Relaxed surfaces of TlBO2 (P41)

Miller indices refer to the conventional cell with roughly a = 7.4 Å, c = 9.3 Å. A slab's termination, or an adsorbate's site, needn't be the most stable one. Unless it was free, the lattice is the bulk crystal's, which may come from another functional.

A (210) slab (32 B, 64 O and 32 Tl atoms), relaxed in r2SCAN:
128
Lattice="9.3813 0 0 0 16.5989 0 0 0 31.2157" pbc="T T F"
Tl 9.128 1.184 6.444
O 6.821 0.277 7.007
Tl 4.482 0.653 7.291
O 0.446 3.183 7.722
B 7.026 0.133 8.324
Tl 2.752 3.588 8.52
O 8.273 0.23 8.929
B 9.333 3.121 8.964
O 5.92 16.548 9.159
O 8.1 2.587 9.3
B 8.253 1.297 9.993
Tl 1.326 15.721 9.998
O 0.782 3.455 10.056
O 2.442 1.784 10.38
B 5.85 0.507 10.547
Tl 7.101 14.031 10.535
O 4.814 1.52 10.584
O 0.128 1.214 10.736
O 7.141 1.092 10.911
B 1.148 2.269 10.869
Tl 4.818 8.64 10.912
O 6.979 9.261 10.863
Tl 6.229 3.578 11.193
B 3.543 1.442 11.257
O 5.588 15.983 11.47
O 9.123 14.88 11.748
O 3.325 0.064 11.814
B 7.083 10.05 11.932
Tl 3.778 12.38 11.906
B 4.347 15.732 12.007
O 1.209 2.658 12.287
O 3.57 2.403 12.421
O 8.268 10.592 12.383
B 9.25 13.826 12.586
O 5.92 10.301 12.702
O 8.179 12.971 12.77
O 4.094 14.643 12.761
Tl 8.457 0.645 13.049
B 2.402 2.916 12.958
Tl 0.25 4.887 13.118
Tl 1.153 9.37 13.164
O 1.038 13.59 13.285
B 8.297 11.636 13.411
O 6.897 2.821 13.566
Tl 6.898 7.611 13.903
O 2.522 11.879 13.97
O 2.36 3.653 14.08
B 5.936 10.83 14.079
O 0.174 11.5 14.143
Tl 2.287 15.636 14.051
O 4.861 11.804 14.241
B 1.237 12.478 14.254
Tl 4.898 1.51 14.376
O 7.201 11.488 14.369
B 7.018 3.502 14.727
Tl 3.74 5.786 14.779
Tl 6.216 13.899 14.824
O 9.05 8.37 14.899
B 3.585 11.59 14.907
O 5.776 9.69 15.038
O 8.199 4.099 15.12
O 3.473 10.198 15.39
O 5.922 3.557 15.583
B 9.243 7.254 15.631
B 4.553 9.345 15.585
O 1.231 13.042 15.633
O 8.164 6.401 15.826
O 3.508 12.5 16.095
O 1.085 6.908 16.177
B 8.275 5.009 16.309
O 4.36 8.229 16.317
Tl 1.525 2.7 16.391
Tl 8.431 10.813 16.437
B 2.327 13.097 16.489
O 2.51 5.111 16.847
Tl 0.208 15.089 16.84
B 5.928 4.121 16.961
O 0.17 4.795 16.975
O 4.864 5.099 17.073
B 1.245 5.769 17.136
O 7.05 12.946 17.136
Tl 6.977 0.962 17.165
O 7.213 4.72 17.246
Tl 2.207 8.988 17.313
O 2.206 13.778 17.649
B 3.606 4.963 17.805
O 5.728 3.008 17.931
Tl 5.843 7.228 18.052
Tl 4.941 11.712 18.098
Tl 3.766 15.953 18.167
B 7.092 13.683 18.257
O 3.489 3.627 18.446
O 8.784 1.956 18.455
O 1.229 6.298 18.514
B 4.56 2.773 18.63
O 3.577 6.007 18.833
O 8.261 14.196 18.795
O 5.9 13.941 18.929
B 9.037 0.867 19.209
Tl 8.469 4.219 19.31
B 2.392 6.548 19.284
O 8.016 16.535 19.402
O 4.433 1.719 19.468
O 0.897 0.616 19.745
Tl 1.539 13.021 20.022
B 8.234 15.157 19.959
Tl 0.127 7.959 20.304
B 5.839 14.33 20.346
O 2.451 15.507 20.304
O 2.288 7.338 20.353
O 4.819 15.385 20.48
O 0.123 15.079 20.632
Tl 2.41 2.568 20.681
B 1.159 16.092 20.669
O 7.132 14.815 20.836
Tl 6.017 0.878 21.217
O 5.472 13.144 21.16
B 3.562 15.302 21.223
O 3.409 14.012 21.916
O 1.229 0.05 22.057
B 4.642 13.478 22.251
O 3.582 16.369 22.287
Tl 7.442 13.011 22.695
B 2.335 16.466 22.892
O 5.137 13.415 23.494
Tl 9.173 15.946 23.925
O 2.13 16.322 24.208
Tl 4.438 15.415 24.772
